Relaxed surfaces of BeTe (F-43m)

Miller indices refer to the conventional cell with roughly a = 5.6 Å. A slab's termination, or an adsorbate's site, needn't be the most stable one. Unless it was free, the lattice is the bulk crystal's, which may come from another functional.

A (110) slab with CO added as an adsorbate (10 Be, 1 C, 1 O and 10 Te atoms), relaxed in r2SCAN with the first 12 atoms held:
22
Lattice="4.0011 5.6583 0 -4.0011 5.6583 0 0 0 22.2621" pbc="T T F"
Te -2.001 7.074 5.74
Te 2.001 7.074 5.74
Be 0 0.297 6.357
Be 0 5.955 6.357
Be -2.001 8.38 7.826
Be 2.001 8.38 7.826
Te 0 4.138 7.884
Te 0 9.796 7.884
Be 0 5.568 9.881
Te -2.001 6.995 9.881
Te 2.001 6.995 9.881
Be 0 11.226 9.881
Te -0.001 4.143 11.866
Be -2.005 8.374 11.928
Be 2.003 8.372 11.929
Te -0.001 9.797 11.886
Be -0.004 0.297 13.423
Be -0.009 5.726 13.694
Te -2.015 7.096 14.02
Te 2.005 7.091 14.019
C -0.018 4.823 15.18
O -0.028 4.328 16.195

A (110) slab with CO added as an adsorbate (10 Be, 1 C, 1 O and 10 Te atoms), relaxed in r2SCAN with the first 12 atoms held:
22
Lattice="4.0011 5.6583 0 -4.0011 5.6583 0 0 0 22.2621" pbc="T T F"
Te -2.001 7.074 5.74
Te 2.001 7.074 5.74
Be 0 0.297 6.357
Be 0 5.955 6.357
Be -2.001 8.38 7.826
Be 2.001 8.38 7.826
Te 0 4.138 7.884
Te 0 9.796 7.884
Be 0 5.568 9.881
Te -2.001 6.995 9.881
Te 2.001 6.995 9.881
Be 0 11.226 9.881
Te 0.001 4.139 11.88
Be -2.001 8.376 11.938
Be 2.002 8.376 11.938
Te 0 9.795 11.879
Be 0 0.294 13.409
Be 0.001 5.941 13.427
Te -2 7.072 14.022
Te 2.002 7.073 14.023
O -0.021 4.428 16.21
C -0.004 3.475 16.814

A (110) slab with CO added as an adsorbate (10 Be, 1 C, 1 O and 10 Te atoms), relaxed in r2SCAN with the first 12 atoms held:
22
Lattice="4.0011 5.6583 0 -4.0011 5.6583 0 0 0 22.2621" pbc="T T F"
Te -2.001 7.074 5.74
Te 2.001 7.074 5.74
Be 0 0.297 6.357
Be 0 5.955 6.357
Be -2.001 8.38 7.826
Be 2.001 8.38 7.826
Te 0 4.138 7.884
Te 0 9.796 7.884
Be 0 5.568 9.881
Te -2.001 6.995 9.881
Te 2.001 6.995 9.881
Be 0 11.226 9.881
Te 0.002 4.152 11.869
Be -2.007 8.376 11.929
Be 2.01 8.376 11.929
Te 0.001 9.792 11.883
Be 0.003 0.292 13.414
Be 0.003 5.742 13.692
Te -2 7.073 14.009
Te 2.006 7.074 14.008
O 0.008 4.607 15.167
C 0.008 3.791 15.96

A (110) slab (10 Be and 10 Te atoms), relaxed in r2SCAN with the first 12 atoms held:
20
Lattice="4.0011 5.6583 0 -4.0011 5.6583 0 0 0 22.2621" pbc="T T F"
Te -2.001 7.074 5.74
Te 2.001 7.074 5.74
Be 0 0.297 6.357
Be 0 5.955 6.357
Be -2.001 8.38 7.826
Be 2.001 8.38 7.826
Te 0 4.138 7.884
Te 0 9.796 7.884
Be 0 5.568 9.881
Te -2.001 6.995 9.881
Te 2.001 6.995 9.881
Be 0 11.226 9.881
Te 0 4.139 11.88
Be -2.001 8.379 11.935
Be 2.001 8.379 11.935
Te 0 9.797 11.879
Be 0 0.298 13.407
Be 0 5.957 13.407
Te -2 7.075 14.024
Te 2 7.075 14.024
